Relaxed crystal structures

Mn3N (P4/nmm), relaxed in r2SCAN:
{"group": "P4/nmm", "origin": 2, "cell": {"a": 2.974, "c": 10.59}, "sites": [["Mn", "2c", 0.25, 0.25, 0.0956], ["Mn", "2c", 0.25, 0.25, 0.7157], ["Mn", "2c", 0.25, 0.25, 0.4241], ["N", "2c", 0.25, 0.25, 0.8961]]}

Mn3O (P4/nmm), relaxed in r2SCAN:
{"group": "P4/nmm", "origin": 2, "cell": {"a": 3.146, "c": 9.98}, "sites": [["Mn", "2c", 0.25, 0.25, 0.1223], ["Mn", "2c", 0.25, 0.25, 0.7087], ["Mn", "2c", 0.25, 0.25, 0.4238], ["O", "2c", 0.25, 0.25, 0.9031]]}

Mn3N (I4/mmm), relaxed in r2SCAN:
{"group": "I4/mmm", "cell": {"a": 2.975, "c": 32.821}, "sites": [["Mn", "2a", 0, 0, 0], ["Mn", "4e", 0, 0, 0.4372], ["Mn", "4e", 0, 0, 0.1234], ["Mn", "4e", 0, 0, 0.3258], ["Mn", "4e", 0, 0, 0.2253], ["N", "2b", 0, 0, 0.5], ["N", "4e", 0, 0, 0.0647]]}

Mn3N (Cmmm), relaxed in r2SCAN:
{"group": "Cmmm", "cell": {"a": 4.069, "b": 12.275, "c": 3.91}, "sites": [["Mn", "2a", 0, 0, 0], ["Mn", "2c", 0.5, 0, 0.5], ["Mn", "4i", 0, 0.3378, 0], ["Mn", "4j", 0, 0.1611, 0.5], ["N", "4i", 0, 0.1619, 0]]}
